Relaxed crystal structures

LaV15F48 (P-1), relaxed in r2SCAN+U:
{"group": "P-1", "cell": {"a": 10.846, "b": 10.941, "c": 10.842, "alpha": 56.01, "beta": 55.8, "gamma": 56.07}, "sites": [["La", "1a", 0, 0, 0], ["V", "1b", 0, 0, 0.5], ["V", "1c", 0, 0.5, 0], ["V", "1d", 0.5, 0, 0], ["V", "1e", 0.5, 0.5, 0], ["V", "1f", 0.5, 0, 0.5], ["V", "1g", 0, 0.5, 0.5], ["V", "1h", 0.5, 0.5, 0.5], ["V", "2i", 0.2503, 0.2496, 0.2499], ["V", "2i", 0.74, 0.257, 0.2616], ["V", "2i", 0.2598, 0.7421, 0.2562], ["V", "2i", 0.2578, 0.2606, 0.7407], ["F", "2i", 0.8621, 0.0636, 0.2225], ["F", "2i", 0.3756, 0.07, 0.1754], ["F", "2i", 0.8609, 0.5599, 0.1851], ["F", "2i", 0.878, 0.0676, 0.6793], ["F", "2i", 0.3825, 0.5589, 0.184], ["F", "2i", 0.3651, 0.0723, 0.6779], ["F", "2i", 0.8756, 0.5706, 0.675], ["F", "2i", 0.3828, 0.5501, 0.6887], ["F", "2i", 0.2251, 0.8628, 0.0621], ["F", "2i", 0.6773, 0.8752, 0.0756], ["F", "2i", 0.173, 0.3763, 0.077], ["F", "2i", 0.1873, 0.8603, 0.5608], ["F", "2i", 0.6787, 0.368, 0.073], ["F", "2i", 0.6736, 0.8795, 0.5755], ["F", "2i", 0.1824, 0.3854, 0.5642], ["F", "2i", 0.6862, 0.3819, 0.555], ["F", "2i", 0.0649, 0.2224, 0.8628], ["F", "2i", 0.5615, 0.1912, 0.8582], ["F", "2i", 0.0746, 0.6813, 0.8741], ["F", "2i", 0.0737, 0.1795, 0.3781], ["F", "2i", 0.5735, 0.6811, 0.8783], ["F", "2i", 0.5608, 0.1896, 0.3802], ["F", "2i", 0.0753, 0.6846, 0.3632], ["F", "2i", 0.5536, 0.6908, 0.3856]]}

KV15F48 (P-1), relaxed in r2SCAN+U:
{"group": "P-1", "cell": {"a": 10.836, "b": 10.834, "c": 10.874, "alpha": 56.08, "beta": 55.95, "gamma": 56.03}, "sites": [["K", "1a", 0, 0, 0], ["V", "1b", 0, 0, 0.5], ["V", "1c", 0, 0.5, 0], ["V", "1d", 0.5, 0, 0], ["V", "1e", 0.5, 0.5, 0], ["V", "1f", 0.5, 0, 0.5], ["V", "1g", 0, 0.5, 0.5], ["V", "1h", 0.5, 0.5, 0.5], ["V", "2i", 0.2497, 0.25, 0.2508], ["V", "2i", 0.7465, 0.2473, 0.2595], ["V", "2i", 0.2587, 0.7446, 0.2512], ["V", "2i", 0.2482, 0.2554, 0.748], ["F", "2i", 0.8511, 0.0564, 0.2402], ["F", "2i", 0.3757, 0.0725, 0.1758], ["F", "2i", 0.8556, 0.5629, 0.1824], ["F", "2i", 0.8689, 0.0768, 0.6837], ["F", "2i", 0.3798, 0.5608, 0.1926], ["F", "2i", 0.3662, 0.0735, 0.6835], ["F", "2i", 0.8769, 0.5718, 0.6755], ["F", "2i", 0.3867, 0.5638, 0.6788], ["F", "2i", 0.2379, 0.8488, 0.068], ["F", "2i", 0.6783, 0.8839, 0.0663], ["F", "2i", 0.1718, 0.3788, 0.0775], ["F", "2i", 0.184, 0.8627, 0.5567], ["F", "2i", 0.675, 0.3657, 0.0731], ["F", "2i", 0.6768, 0.8757, 0.5733], ["F", "2i", 0.1827, 0.3881, 0.5579], ["F", "2i", 0.686, 0.3737, 0.5685], ["F", "2i", 0.0535, 0.2427, 0.8572], ["F", "2i", 0.5606, 0.1948, 0.854], ["F", "2i", 0.0761, 0.6828, 0.869], ["F", "2i", 0.0741, 0.1752, 0.3783], ["F", "2i", 0.5747, 0.6748, 0.88], ["F", "2i", 0.5566, 0.1859, 0.3903], ["F", "2i", 0.0782, 0.6852, 0.3654], ["F", "2i", 0.567, 0.6768, 0.377]]}

KV15F48 (P-1), relaxed in r2SCAN+U:
{"group": "P-1", "cell": {"a": 7.437, "b": 7.427, "c": 15.35, "alpha": 100.73, "beta": 101.05, "gamma": 86.25}, "sites": [["K", "1a", 0, 0, 0], ["V", "1d", 0.5, 0, 0], ["V", "1c", 0, 0.5, 0], ["V", "1e", 0.5, 0.5, 0], ["V", "2i", 0.1346, 0.1417, 0.2539], ["V", "2i", 0.6294, 0.1365, 0.2506], ["V", "2i", 0.1272, 0.6445, 0.2489], ["V", "2i", 0.6264, 0.6379, 0.2499], ["V", "2i", 0.2508, 0.2505, 0.5015], ["V", "2i", 0.7519, 0.2505, 0.5007], ["F", "2i", 0.2783, 0.0788, 0.9594], ["F", "2i", 0.9516, 0.3249, 0.0535], ["F", "2i", 0.1731, 1.0069, 0.1488], ["F", "2i", 0.7353, 0.5514, 0.9732], ["F", "2i", 0.4218, 0.7699, 0.0194], ["F", "2i", 0.614, 0.5256, 0.1235], ["F", "2i", 0.8623, 0.1695, 0.2188], ["F", "2i", 0.4062, 0.1165, 0.2905], ["F", "2i", 0.5933, 0.3996, 0.2751], ["F", "2i", 0.6617, 0.8746, 0.2227], ["F", "2i", 0.7545, 0.1409, 0.377], ["F", "2i", 0.4984, 0.1234, 0.1208], ["F", "2i", 0.3619, 0.678, 0.2223], ["F", "2i", 0.8915, 0.5981, 0.2722], ["F", "2i", 0.0907, 0.9022, 0.2853], ["F", "2i", 0.1662, 0.3809, 0.2236], ["F", "2i", 0.2433, 0.6365, 0.3757], ["F", "2i", 0.0199, 0.6536, 0.1162], ["F", "2i", 0.4823, 0.2976, 0.4745], ["F", "2i", 0.021, 0.2059, 0.5312], ["F", "2i", 0.2054, 0.5164, 0.5284], ["F", "2i", 0.2954, 0.9845, 0.4745], ["F", "2i", 0.3699, 0.2523, 0.6269], ["F", "2i", 0.1291, 0.2484, 0.3784]]}

BaV15F48 (P-1), relaxed in r2SCAN+U:
{"group": "P-1", "cell": {"a": 7.454, "b": 12.076, "c": 10.188, "alpha": 115, "beta": 90.59, "gamma": 84.84}, "sites": [["Ba", "1a", 0, 0, 0], ["V", "1d", 0.5, 0, 0], ["V", "1b", 0, 0, 0.5], ["V", "1f", 0.5, 0, 0.5], ["V", "2i", 0.0092, 0.2578, 0.8705], ["V", "2i", 0.0066, 0.2566, 0.3928], ["V", "2i", -0.0014, 0.5067, 0.7551], ["V", "2i", 0.5147, 0.2495, 0.8786], ["V", "2i", 0.5024, 0.2521, 0.3765], ["V", "2i", 0.4987, 0.4975, 0.7507], ["F", "2i", 0.3046, 0.0133, 0.9035], ["F", "2i", 0.9377, 0.2028, 1.0024], ["F", "2i", 0.0933, 0.1061, 0.2539], ["F", "2i", 0.2457, 0.0036, 0.4526], ["F", "2i", 0.9477, 0.1605, 0.5007], ["F", "2i", 0.0532, 0.0977, 0.7116], ["F", "2i", 0.2436, 0.5082, 0.701], ["F", "2i", 0.7502, 0.5048, 0.8074], ["F", "2i", 0.9416, 0.6571, 0.721], ["F", "2i", 0.0676, 0.3494, 0.7663], ["F", "2i", 0.0415, 0.5844, 0.9582], ["F", "2i", 0.9353, 0.4106, 0.5576], ["F", "2i", 0.7507, 0.2575, 0.8156], ["F", "2i", 0.2686, 0.2481, 0.9284], ["F", "2i", 0.4438, 0.3993, 0.848], ["F", "2i", 0.6025, 0.0992, 0.9206], ["F", "2i", 0.5634, 0.3507, 0.0752], ["F", "2i", 0.4582, 0.1435, 0.6814], ["F", "2i", 0.752, 0.2368, 0.3184], ["F", "2i", 0.2626, 0.272, 0.4523], ["F", "2i", 0.4572, 0.399, 0.3477], ["F", "2i", 0.5442, 0.1029, 0.4037], ["F", "2i", 0.5673, 0.3514, 0.5782], ["F", "2i", 0.4314, 0.1465, 0.168]]}

KV15F48 (P-1), relaxed in r2SCAN+U:
{"group": "P-1", "cell": {"a": 7.438, "b": 7.428, "c": 14.892, "alpha": 85.91, "beta": 86, "gamma": 86.23}, "sites": [["K", "1a", 0, 0, 0], ["V", "1d", 0.5, 0, 0], ["V", "1c", 0, 0.5, 0], ["V", "1e", 0.5, 0.5, 0], ["V", "2i", 0.0077, 0.0139, 0.2532], ["V", "2i", 0.5041, 0.011, 0.25], ["V", "2i", 0.0027, 0.5193, 0.2494], ["V", "2i", 0.501, 0.5132, 0.2507], ["V", "1b", 0, 0, 0.5], ["V", "1f", 0.5, 0, 0.5], ["V", "1g", 0, 0.5, 0.5], ["V", "1h", 0.5, 0.5, 0.5], ["F", "2i", 0.2988, 0.0988, 0.9593], ["F", "2i", 0.9249, 0.2985, 0.0529], ["F", "2i", 0.0987, 0.9305, 0.1481], ["F", "2i", 0.7495, 0.5645, 0.9733], ["F", "2i", 0.4125, 0.76, 0.0185], ["F", "2i", 0.5516, 0.4658, 0.1238], ["F", "2i", 0.7528, 0.0591, 0.218], ["F", "2i", 0.261, 0.9712, 0.2899], ["F", "2i", 0.4559, 0.2625, 0.2736], ["F", "2i", 0.5501, 0.7621, 0.2228], ["F", "2i", 0.565, 0.9505, 0.3762], ["F", "2i", 0.4368, 0.0625, 0.1207], ["F", "2i", 0.2486, 0.5675, 0.2212], ["F", "2i", 0.7568, 0.4604, 0.2741], ["F", "2i", 0.9474, 0.7597, 0.2854], ["F", "2i", 0.0544, 0.2681, 0.2232], ["F", "2i", 0.057, 0.4484, 0.3761], ["F", "2i", 0.9604, 0.5945, 0.1161], ["F", "2i", 0.2478, 0.0585, 0.4719], ["F", "2i", 0.9405, 0.254, 0.5278], ["F", "2i", 0.9404, 0.061, 0.3781], ["F", "2i", 0.7442, 0.5562, 0.4703], ["F", "2i", 0.4454, 0.7483, 0.5274], ["F", "2i", 0.4412, 0.56, 0.3724]]}

TlV15F48 (P-1), relaxed in r2SCAN+U:
{"group": "P-1", "cell": {"a": 7.411, "b": 7.408, "c": 14.822, "alpha": 86.59, "beta": 86.23, "gamma": 86.5}, "sites": [["Tl", "1a", 0, 0, 0], ["V", "1d", 0.5, 0, 0], ["V", "1c", 0, 0.5, 0], ["V", "1e", 0.5, 0.5, 0], ["V", "2i", 0.005, 0.0051, 0.2543], ["V", "2i", 0.5033, 0.0049, 0.2498], ["V", "2i", 0.0034, 0.5071, 0.2495], ["V", "2i", 0.5027, 0.5056, 0.2501], ["V", "1b", 0, 0, 0.5], ["V", "1f", 0.5, 0, 0.5], ["V", "1g", 0, 0.5, 0.5], ["V", "1h", 0.5, 0.5, 0.5], ["F", "2i", 0.2673, 0.0834, 0.9604], ["F", "2i", 0.9219, 0.2677, 0.0427], ["F", "2i", 0.0826, 0.9341, 0.1351], ["F", "2i", 0.7443, 0.5667, 0.971], ["F", "2i", 0.4263, 0.754, 0.024], ["F", "2i", 0.5601, 0.4519, 0.1261], ["F", "2i", 0.7558, 0.0585, 0.2199], ["F", "2i", 0.2538, 0.9516, 0.2861], ["F", "2i", 0.449, 0.2564, 0.2772], ["F", "2i", 0.5574, 0.7542, 0.2217], ["F", "2i", 0.5612, 0.9472, 0.3751], ["F", "2i", 0.437, 0.059, 0.1263], ["F", "2i", 0.2483, 0.5626, 0.2201], ["F", "2i", 0.7581, 0.4497, 0.2786], ["F", "2i", 0.9469, 0.7541, 0.282], ["F", "2i", 0.0584, 0.2563, 0.222], ["F", "2i", 0.0574, 0.4405, 0.3774], ["F", "2i", 0.9493, 0.5769, 0.1211], ["F", "2i", 0.2553, 0.0601, 0.4712], ["F", "2i", 0.9434, 0.2444, 0.5312], ["F", "2i", 0.9385, 0.0657, 0.3774], ["F", "2i", 0.75, 0.5556, 0.4722], ["F", "2i", 0.4427, 0.7444, 0.5301], ["F", "2i", 0.4429, 0.5612, 0.3725]]}
